Relaxed structures from a DFT study of P on Ta's site in Ta2O5 (C2/c)

They can include metastable forms and reference structures, such as a clean host or a free molecule. Learned potentials proposed many of the starting structures, and made any amorphous part.

A periodic cell (O50PTa19, charge +1, net moment 1 μB), relaxed in HSE06:
70
Lattice="6.4114 -7.3006 0.0282 -7.7548 -2.4335 5.341 -5.068 -7.3006 -5.3974" pbc="T T T"
P 1.537 -12.437 -4.371
O 0.965 -13.832 -4.057
Ta -1.022 -13.482 -4.068
Ta -3.675 -10.9 -3.896
O -1.816 -15.002 -3.312
O -1.803 -10.097 -3.348
O 1.918 -11.764 -3.042
O -4.311 -9.446 -2.831
O -0.891 -12.457 -2.554
O -7.25 -10.015 -2.603
O -0.778 -7.642 -2.515
O -3.34 -11.839 -2.015
O 3.127 -9.437 -1.965
O -3.293 -6.982 -1.799
Ta -1.545 -6.131 -1.534
O -6.065 -12.719 -1.382
Ta -1.451 -10.941 -1.377
Ta -7.886 -8.567 -1.416
Ta -4.255 -13.376 -1.25
O 0.344 -10.287 -1.328
Ta -4.318 -8.451 -1.261
O -6.137 -7.845 -1.348
Ta 2.055 -6.055 -1.255
O 0.311 -5.436 -1.28
Ta 2.123 -10.953 -1.238
O -2.521 -14.314 -0.658
O -8.831 -11.936 -0.701
O -2.492 -9.419 -0.663
O -2.501 -4.509 -0.682
O 3.972 -6.903 -0.619
O -4.951 -5.176 -0.184
O -4.986 -9.995 -0.137
O 1.449 -2.634 -0.068
O -5.101 -14.834 -0.028
O 1.49 -7.541 -0.041
O -1.444 -11.924 0.125
O -7.983 -9.523 0.145
O -1.482 -2.11 0.142
O -1.463 -7.002 0.194
O -7.523 -14.245 0.311
O -10.26 -10.194 0.581
O -4.017 -2.805 0.609
O -3.942 -12.513 0.674
O -3.997 -7.676 0.721
O 2.504 -5.149 0.692
Ta -2.13 -8.445 1.217
Ta -2.101 -3.61 1.178
O -6.695 -11.684 1.32
Ta -8.476 -11.067 1.278
O -0.378 -9.27 1.312
O -6.761 -6.799 1.307
Ta -8.576 -6.121 1.287
O -0.349 -4.332 1.334
Ta -4.933 -10.927 1.412
Ta 1.352 -8.586 1.449
Ta -5.028 -6.119 1.401
O -3.16 -10.065 2.035
O -3.081 -5.223 2.027
O -9.397 -7.566 2.126
O -5.606 -4.631 2.524
O -5.671 -9.5 2.565
O 0.772 -7.098 2.623
O -8.505 -5.065 2.796
O -2.128 -7.635 2.878
O -4.617 -6.97 3.371
O -4.659 -2.131 3.35
Ta -2.772 -6.013 3.788
Ta -2.786 -10.887 3.9
O -1.008 -10.234 4.03
Ta -5.672 -3.651 4.081

A periodic cell (O50PTa19), relaxed in HSE06:
70
Lattice="6.4114 -7.3006 0.0282 -7.7548 -2.4335 5.341 -5.068 -7.3006 -5.3974" pbc="T T T"
P 1.543 -12.441 -4.37
O 0.976 -13.837 -4.057
Ta -1.013 -13.488 -4.066
Ta -3.663 -10.887 -3.92
O -1.816 -15 -3.332
O -1.807 -10.118 -3.35
O 1.916 -11.764 -3.04
O -4.298 -9.436 -2.843
O -7.236 -10.012 -2.615
O -0.88 -12.465 -2.549
O -0.803 -7.635 -2.51
O -3.338 -11.848 -2.01
O 3.113 -9.439 -1.978
O -3.303 -6.97 -1.79
Ta -1.553 -6.136 -1.525
O -6.056 -12.724 -1.377
Ta -1.455 -10.931 -1.395
Ta -7.879 -8.576 -1.416
O -6.127 -7.819 -1.398
O 0.342 -10.285 -1.325
Ta -4.333 -8.447 -1.259
O 0.309 -5.445 -1.272
Ta -4.245 -13.373 -1.25
Ta 2.117 -10.954 -1.227
Ta 2.052 -6.063 -1.239
O -2.52 -14.319 -0.65
O -8.816 -11.955 -0.709
O -2.484 -9.412 -0.671
O -2.503 -4.506 -0.682
O 3.975 -6.906 -0.617
O -4.955 -5.163 -0.17
O 1.404 -2.77 -0.154
O -4.973 -9.985 -0.134
O -5.093 -14.839 -0.022
O 1.487 -7.549 -0.032
O -1.458 -11.92 0.111
O -7.812 -9.495 0.135
O -1.489 -2.118 0.123
O -1.469 -6.999 0.198
O -7.514 -14.252 0.307
O -10.226 -10.267 0.525
O -4.02 -2.804 0.606
O -3.959 -12.513 0.678
O -4.002 -7.66 0.726
O 2.508 -5.166 0.702
Ta -8.589 -10.987 1.229
Ta -2.165 -8.446 1.217
Ta -2.084 -3.615 1.174
O -6.744 -11.651 1.289
O -0.393 -9.261 1.313
O -6.766 -6.779 1.317
Ta -8.582 -6.116 1.279
Ta -5.005 -10.947 1.41
O -0.348 -4.34 1.36
Ta 1.342 -8.603 1.463
Ta -5.043 -6.065 1.45
O -3.17 -10.06 2.038
O -3.054 -5.23 2.028
O -9.394 -7.555 2.135
O -5.675 -9.501 2.577
O 0.772 -7.101 2.629
O -5.558 -4.615 2.566
O -8.503 -5.055 2.785
O -2.119 -7.647 2.884
O -4.638 -2.125 3.336
O -4.605 -6.983 3.382
Ta -2.762 -6.022 3.79
Ta -2.785 -10.879 3.88
O -1.015 -10.232 4.065
Ta -5.664 -3.617 4.209

A periodic cell (O50PTa19, charge -1, net moment 1 μB), relaxed in HSE06:
70
Lattice="6.4114 -7.3006 0.0282 -7.7548 -2.4335 5.341 -5.068 -7.3006 -5.3974" pbc="T T T"
O 1.07 -13.862 -4.061
Ta -0.847 -13.37 -4.15
Ta -3.625 -10.922 -3.964
P -4.046 -5.688 -4.014
O -1.771 -14.932 -3.394
O -1.786 -10.102 -3.396
O 2.083 -11.872 -2.922
O -4.271 -9.463 -2.85
O -0.81 -12.433 -2.584
O -7.198 -9.987 -2.641
O -0.781 -7.601 -2.579
O -3.301 -11.852 -2.015
O 3.135 -9.429 -2.01
O -3.273 -6.981 -1.838
Ta -7.844 -8.521 -1.483
Ta -1.505 -6.125 -1.513
O -6.045 -12.707 -1.374
Ta -1.437 -10.932 -1.434
O 0.366 -10.28 -1.369
O -6.079 -7.805 -1.419
Ta -4.294 -8.47 -1.28
Ta 2.088 -6.06 -1.26
O 0.335 -5.43 -1.319
Ta -4.26 -13.359 -1.235
Ta 2.141 -10.932 -1.21
O -8.816 -11.863 -0.793
O -2.486 -14.296 -0.67
O -2.448 -9.41 -0.706
O 3.967 -6.958 -0.661
O -2.461 -4.514 -0.702
O -4.935 -5.152 -0.189
O 1.444 -2.758 -0.171
O -4.946 -9.992 -0.147
O 1.473 -7.556 -0.095
O -5.099 -14.813 -0.012
O -7.902 -14.313 0.078
O -1.426 -11.904 0.085
O -7.806 -9.467 0.068
O -1.435 -7.028 0.137
O -1.464 -2.162 0.093
O -10.241 -10.234 0.5
O -3.981 -2.783 0.605
O -3.929 -12.508 0.667
O -3.962 -7.663 0.688
O 2.456 -5.213 0.697
Ta -8.581 -10.957 1.167
Ta -2.128 -8.494 1.217
Ta -8.522 -6.117 1.25
Ta -2.085 -3.677 1.205
O -6.737 -11.653 1.253
O -0.335 -9.226 1.315
O -6.723 -6.778 1.291
O -0.326 -4.351 1.346
Ta -4.996 -10.96 1.397
Ta 1.416 -8.536 1.446
Ta -4.973 -6.066 1.426
O -3.13 -10.059 2.001
O -3.085 -5.215 1.96
O -9.387 -7.555 2.079
O -5.576 -4.613 2.529
O -5.647 -9.505 2.551
O 0.787 -7.083 2.631
O -2.099 -7.584 2.802
O -8.48 -5.064 2.756
O -4.617 -6.982 3.327
O -4.606 -2.103 3.312
Ta -2.769 -10.913 3.894
Ta -2.762 -6.076 3.904
O -0.997 -10.237 4.039
Ta -5.63 -3.608 4.14

A periodic cell (O50PTa19, charge -2), relaxed in HSE06:
70
Lattice="6.4114 -7.3006 0.0282 -7.7548 -2.4335 5.341 -5.068 -7.3006 -5.3974" pbc="T T T"
O 1.022 -13.826 -4.131
Ta -0.818 -13.369 -4.149
P -3.932 -5.787 -4.035
Ta -3.637 -10.948 -3.95
O -1.775 -14.933 -3.389
O -1.782 -10.104 -3.398
O 2.046 -11.854 -2.943
O -4.261 -9.454 -2.846
O -0.81 -12.441 -2.57
O -7.202 -9.983 -2.64
O -0.786 -7.604 -2.577
O -3.306 -11.851 -2.013
O 3.143 -9.427 -2.011
O -3.256 -6.994 -1.753
Ta -7.85 -8.513 -1.478
Ta -1.507 -6.123 -1.505
O -6.067 -12.656 -1.42
Ta -1.444 -10.944 -1.443
O 0.35 -10.28 -1.363
O -6.079 -7.811 -1.411
Ta 2.129 -10.979 -1.296
Ta -4.292 -8.483 -1.268
O 0.339 -5.438 -1.287
Ta -4.318 -13.405 -1.218
Ta 2.091 -6.057 -1.25
O -8.812 -11.857 -0.814
O -2.483 -14.296 -0.659
O -2.449 -9.414 -0.688
O 3.957 -6.95 -0.666
O -2.463 -4.511 -0.705
O -4.931 -5.156 -0.199
O 1.446 -2.766 -0.16
O -5.171 -14.737 -0.053
O -4.948 -9.995 -0.139
O 1.476 -7.571 -0.1
O -7.945 -14.276 0.08
O -1.405 -11.894 0.096
O -7.804 -9.469 0.07
O -1.463 -2.151 0.093
O -1.411 -7.024 0.165
O -10.221 -10.272 0.481
O -3.975 -2.783 0.619
O -3.918 -12.496 0.671
O -3.962 -7.671 0.712
O 2.435 -5.212 0.692
Ta -8.576 -10.964 1.169
Ta -2.108 -8.49 1.216
Ta -8.515 -6.094 1.243
Ta -2.117 -3.66 1.199
O -6.731 -11.653 1.252
O -0.329 -9.232 1.33
O -6.719 -6.772 1.279
O -0.344 -4.33 1.336
Ta -4.993 -10.96 1.411
Ta 1.435 -8.553 1.439
Ta -4.97 -6.071 1.413
O -3.091 -5.217 1.948
O -3.134 -10.053 2.005
O -9.311 -7.525 2.129
O -5.579 -4.62 2.518
O -5.654 -9.503 2.555
O 0.788 -7.086 2.625
O -2.101 -7.593 2.815
O -8.466 -5.039 2.752
O -4.624 -6.981 3.32
O -4.605 -2.106 3.322
Ta -2.764 -10.905 3.897
Ta -2.763 -6.072 3.896
O -0.992 -10.237 4.04
Ta -5.627 -3.634 4.137

A periodic cell (O50PTa19, charge +2), relaxed in DD-RSH-CAM:
70
Lattice="6.4114 -7.3006 0.0282 -7.7548 -2.4335 5.341 -5.068 -7.3006 -5.3974" pbc="T T T"
Ta -0.789 -13.334 -4.167
O 1.186 -13.795 -4.144
Ta -3.575 -10.89 -3.942
O -1.77 -10.04 -3.356
O -3.322 -5.171 -3.385
O -1.763 -14.904 -3.346
O -4.265 -9.484 -2.808
O -0.782 -12.42 -2.598
O -7.215 -9.987 -2.592
O -0.845 -7.538 -2.61
O -3.255 -11.819 -2.004
O 3.109 -9.524 -2.006
O -3.249 -7.071 -1.704
Ta -1.421 -10.899 -1.474
Ta -7.865 -8.473 -1.489
O -6.104 -12.667 -1.372
O 0.411 -10.373 -1.399
O -6.095 -7.862 -1.351
Ta -1.549 -6.198 -1.366
O 0.293 -5.473 -1.344
Ta -4.314 -13.273 -1.237
Ta -4.305 -8.531 -1.237
Ta 2.05 -6.062 -1.219
Ta 2.177 -10.847 -0.911
O -2.514 -14.263 -0.672
O -8.926 -11.762 -0.685
O -2.421 -9.436 -0.635
O 3.99 -6.991 -0.629
O -2.484 -4.553 -0.64
O -5.112 -14.954 -0.406
O -4.933 -5.2 -0.168
O -4.936 -10.036 -0.089
O 1.487 -7.566 -0.093
O 1.486 -2.636 -0.086
O -7.921 -14.261 0.089
O -1.441 -11.879 0.107
O -7.972 -9.456 0.082
O -1.508 -2.23 0.133
O -1.426 -7.05 0.232
O -3.986 -12.544 0.643
O -10.676 -9.771 0.573
O 2.495 -5.2 0.694
O -4.017 -2.76 0.693
P -11.567 -8.565 0.75
O -3.979 -7.699 0.753
Ta -8.436 -10.951 1.196
Ta -8.487 -5.997 1.15
O -6.75 -11.644 1.35
Ta -2.129 -8.548 1.296
O -6.769 -6.781 1.304
Ta -2.007 -3.707 1.307
O -0.337 -9.182 1.404
Ta -4.975 -6.157 1.416
O -0.271 -4.349 1.39
Ta -4.943 -10.939 1.477
Ta 1.372 -8.372 1.544
O -3.147 -10.11 2.044
O -9.662 -7.578 2.034
O -3.148 -5.191 2.008
O 0.775 -6.915 2.546
O -5.65 -4.61 2.507
O -5.627 -9.514 2.592
O -8.558 -5.124 2.742
O -2.174 -7.559 2.838
O -4.647 -2.078 3.307
O -4.667 -6.946 3.353
Ta -2.816 -6.06 3.903
Ta -2.793 -10.966 3.954
O -1.039 -10.319 4.017
Ta -5.639 -3.645 4.02

A periodic cell (O50PTa19, charge +1, net moment 1 μB), relaxed in DD-RSH-CAM:
70
Lattice="6.4114 -7.3006 0.0282 -7.7548 -2.4335 5.341 -5.068 -7.3006 -5.3974" pbc="T T T"
P 1.52 -12.406 -4.364
O 0.956 -13.794 -4.058
Ta -1.024 -13.476 -4.071
Ta -3.667 -10.892 -3.892
O -1.819 -14.988 -3.3
O -1.801 -10.092 -3.346
O 1.9 -11.748 -3.043
O -4.293 -9.456 -2.813
O -0.899 -12.449 -2.565
O -7.271 -10.001 -2.63
O -0.8 -7.63 -2.547
O -3.343 -11.852 -2.022
O 3.129 -9.45 -1.969
O -3.289 -6.999 -1.786
Ta -1.552 -6.142 -1.544
O -6.065 -12.739 -1.393
Ta -1.452 -10.946 -1.388
Ta -7.89 -8.576 -1.42
O 0.342 -10.312 -1.322
O -6.135 -7.885 -1.341
O 0.311 -5.479 -1.28
Ta -4.257 -13.38 -1.241
Ta 2.123 -10.955 -1.233
Ta -4.315 -8.465 -1.248
Ta 2.059 -6.06 -1.249
O -8.827 -11.944 -0.699
O -2.486 -9.428 -0.654
O -2.509 -4.52 -0.679
O -2.529 -14.329 -0.646
O 3.979 -6.907 -0.611
O -4.938 -5.169 -0.167
O -4.964 -9.995 -0.117
O 1.465 -2.635 -0.059
O -5.121 -14.805 -0.008
O 1.511 -7.531 -0.017
O -1.457 -11.932 0.103
O -7.98 -9.542 0.12
O -1.496 -2.122 0.122
O -1.472 -7.01 0.182
O -7.522 -14.231 0.31
O -10.269 -10.205 0.573
O -4.02 -2.796 0.596
O -3.938 -12.507 0.67
O -3.997 -7.67 0.718
O 2.509 -5.144 0.687
Ta -2.13 -8.442 1.206
Ta -2.104 -3.61 1.168
O -6.692 -11.658 1.328
Ta -8.471 -11.07 1.263
O -0.375 -9.238 1.317
O -6.759 -6.77 1.305
Ta -8.575 -6.111 1.283
O -0.348 -4.295 1.331
Ta -4.924 -10.927 1.425
Ta -5.024 -6.119 1.404
Ta 1.358 -8.582 1.458
O -3.165 -10.059 2.044
O -3.08 -5.218 2.034
O -9.381 -7.547 2.145
O -5.596 -4.64 2.533
O -5.655 -9.512 2.586
O 0.783 -7.109 2.645
O -8.515 -5.047 2.774
O -2.142 -7.624 2.858
O -4.66 -2.143 3.346
O -4.618 -6.976 3.366
Ta -2.771 -6.015 3.782
Ta -2.788 -10.889 3.897
O -1.008 -10.267 4.026
Ta -5.67 -3.663 4.079

A periodic cell (O50PTa19), relaxed in DD-RSH-CAM:
70
Lattice="6.4114 -7.3006 0.0282 -7.7548 -2.4335 5.341 -5.068 -7.3006 -5.3974" pbc="T T T"
P 1.533 -12.425 -4.36
O 0.966 -13.806 -4.052
Ta -1.023 -13.479 -4.07
Ta -3.663 -10.881 -3.912
O -1.817 -14.982 -3.322
O -1.81 -10.111 -3.346
O 1.899 -11.753 -3.04
O -4.284 -9.449 -2.821
O -0.892 -12.455 -2.563
O -7.255 -9.999 -2.64
O -0.823 -7.623 -2.54
O -3.341 -11.859 -2.018
O 3.114 -9.449 -1.982
O -3.299 -6.986 -1.779
Ta -1.558 -6.144 -1.532
O -6.053 -12.745 -1.382
Ta -1.46 -10.934 -1.401
Ta -7.883 -8.579 -1.424
O -6.126 -7.852 -1.394
O 0.336 -10.311 -1.323
O 0.31 -5.481 -1.276
Ta -4.246 -13.377 -1.242
Ta 2.111 -10.954 -1.224
Ta -4.333 -8.456 -1.249
Ta 2.054 -6.068 -1.236
O -8.81 -11.971 -0.709
O -2.482 -9.418 -0.662
O -2.516 -4.513 -0.682
O -2.529 -14.329 -0.64
O 3.979 -6.908 -0.608
O -4.941 -5.153 -0.152
O -4.956 -9.98 -0.111
O 1.419 -2.767 -0.138
O -5.109 -14.818 -0.001
O 1.506 -7.536 -0.012
O -1.474 -11.928 0.09
O -7.82 -9.512 0.109
O -1.506 -2.13 0.105
O -1.479 -7.008 0.184
O -7.51 -14.248 0.311
O -10.208 -10.283 0.501
O -4.025 -2.794 0.594
O -3.957 -12.508 0.674
O -3.995 -7.657 0.722
O 2.51 -5.159 0.695
Ta -8.585 -10.991 1.216
Ta -2.162 -8.443 1.212
Ta -2.091 -3.613 1.166
O -6.738 -11.628 1.29
O -0.386 -9.229 1.315
O -6.764 -6.748 1.317
Ta -8.58 -6.108 1.274
Ta -4.999 -10.946 1.419
O -0.352 -4.305 1.354
Ta 1.347 -8.595 1.47
Ta -5.035 -6.068 1.452
O -3.169 -10.053 2.048
O -3.05 -5.226 2.039
O -9.378 -7.532 2.155
O -5.658 -9.514 2.596
O 0.785 -7.108 2.647
O -5.541 -4.63 2.576
O -8.516 -5.039 2.766
O -2.128 -7.638 2.866
O -4.638 -2.134 3.327
O -4.603 -6.99 3.378
Ta -2.757 -6.03 3.787
Ta -2.785 -10.881 3.877
O -1.014 -10.265 4.066
Ta -5.662 -3.63 4.204

A periodic cell (O50PTa19, charge -1, net moment 1 μB), relaxed in DD-RSH-CAM:
70
Lattice="6.4114 -7.3006 0.0282 -7.7548 -2.4335 5.341 -5.068 -7.3006 -5.3974" pbc="T T T"
Ta -0.862 -13.358 -4.158
O 1.055 -13.821 -4.056
Ta -3.625 -10.917 -3.957
P -4.066 -5.666 -4.005
O -1.774 -14.917 -3.384
O -1.787 -10.095 -3.392
O 2.091 -11.87 -2.906
O -4.256 -9.475 -2.83
O -7.215 -9.976 -2.663
O -0.827 -12.422 -2.601
O -0.801 -7.592 -2.605
O -3.304 -11.86 -2.02
O 3.136 -9.438 -2.013
O -3.273 -6.996 -1.826
Ta -7.848 -8.524 -1.491
Ta -1.514 -6.133 -1.522
O -6.044 -12.739 -1.373
Ta -1.44 -10.935 -1.44
O 0.364 -10.309 -1.367
O -6.079 -7.838 -1.417
Ta -4.293 -8.479 -1.27
Ta 2.087 -6.067 -1.256
O 0.334 -5.468 -1.321
Ta -4.256 -13.36 -1.228
Ta 2.141 -10.931 -1.199
O -8.812 -11.879 -0.791
O -2.491 -14.304 -0.66
O -2.445 -9.417 -0.698
O 3.968 -6.965 -0.653
O -2.469 -4.522 -0.697
O -4.921 -5.142 -0.172
O 1.457 -2.756 -0.156
O -4.93 -9.986 -0.125
O 1.488 -7.547 -0.075
O -5.098 -14.792 0.016
O -7.813 -9.481 0.045
O -7.917 -14.322 0.058
O -1.44 -11.912 0.064
O -1.444 -7.035 0.122
O -1.478 -2.172 0.074
O -10.22 -10.25 0.476
O -3.984 -2.773 0.598
O -3.927 -12.501 0.661
O -3.957 -7.659 0.683
O 2.454 -5.205 0.689
Ta -8.574 -10.96 1.156
Ta -2.126 -8.489 1.209
Ta -8.52 -6.108 1.245
Ta -2.089 -3.672 1.197
O -6.728 -11.628 1.253
O -0.331 -9.193 1.319
O -6.721 -6.747 1.289
O -0.329 -4.317 1.343
Ta -4.988 -10.957 1.406
Ta -4.968 -6.067 1.429
Ta 1.42 -8.529 1.455
O -3.127 -10.048 2.011
O -3.084 -5.208 1.964
O -9.369 -7.531 2.097
O -5.56 -4.627 2.539
O -5.632 -9.516 2.569
O 0.801 -7.09 2.651
O -8.491 -5.048 2.737
O -2.11 -7.576 2.784
O -4.619 -6.992 3.319
O -4.605 -2.113 3.304
Ta -2.769 -10.915 3.889
Ta -2.763 -6.082 3.894
O -0.994 -10.27 4.043
Ta -5.626 -3.622 4.138

A periodic cell (O50PTa19, charge -2), relaxed in DD-RSH-CAM:
70
Lattice="6.4114 -7.3006 0.0282 -7.7548 -2.4335 5.341 -5.068 -7.3006 -5.3974" pbc="T T T"
Ta -0.84 -13.356 -4.158
O 1 -13.777 -4.126
P -3.96 -5.764 -4.031
Ta -3.639 -10.94 -3.944
O -1.777 -14.922 -3.377
O -1.785 -10.096 -3.395
O 2.052 -11.854 -2.926
O -4.25 -9.466 -2.826
O -7.219 -9.972 -2.662
O -0.829 -12.426 -2.589
O -0.811 -7.591 -2.608
O -3.309 -11.855 -2.019
O 3.146 -9.438 -2.013
O -3.253 -7.017 -1.728
Ta -7.856 -8.518 -1.482
Ta -1.517 -6.134 -1.515
O -6.065 -12.684 -1.424
Ta -1.45 -10.944 -1.45
O 0.347 -10.302 -1.363
O -6.08 -7.844 -1.408
Ta 2.126 -10.974 -1.286
Ta -4.295 -8.498 -1.254
O 0.338 -5.48 -1.291
Ta -4.313 -13.402 -1.208
Ta 2.09 -6.062 -1.246
O -8.804 -11.874 -0.818
O -2.446 -9.42 -0.68
O 3.957 -6.957 -0.658
O -2.474 -4.522 -0.704
O -2.489 -14.307 -0.647
O -4.918 -5.146 -0.185
O -4.931 -9.992 -0.114
O 1.493 -7.561 -0.078
O 1.458 -2.763 -0.147
O -5.175 -14.707 -0.026
O -7.808 -9.486 0.048
O -7.963 -14.284 0.056
O -1.417 -11.899 0.071
O -1.478 -2.162 0.071
O -1.418 -7.032 0.151
O -10.193 -10.292 0.457
O -3.977 -2.774 0.616
O -3.913 -12.49 0.667
O -3.957 -7.671 0.708
O 2.429 -5.202 0.684
Ta -8.57 -10.973 1.157
Ta -2.104 -8.485 1.207
Ta -8.511 -6.084 1.238
Ta -2.123 -3.655 1.19
O -6.719 -11.634 1.253
O -0.322 -9.204 1.334
O -6.715 -6.742 1.276
O -0.347 -4.296 1.331
Ta -4.982 -10.962 1.424
Ta 1.44 -8.546 1.449
Ta -4.963 -6.073 1.413
O -3.091 -5.211 1.949
O -3.129 -10.043 2.016
O -9.283 -7.498 2.153
O -5.559 -4.634 2.53
O -5.639 -9.518 2.575
O 0.803 -7.095 2.652
O -8.474 -5.017 2.732
O -2.108 -7.585 2.793
O -4.627 -6.99 3.309
O -4.605 -2.117 3.315
Ta -2.763 -10.901 3.891
Ta -2.761 -6.08 3.884
O -0.987 -10.266 4.049
Ta -5.622 -3.644 4.138
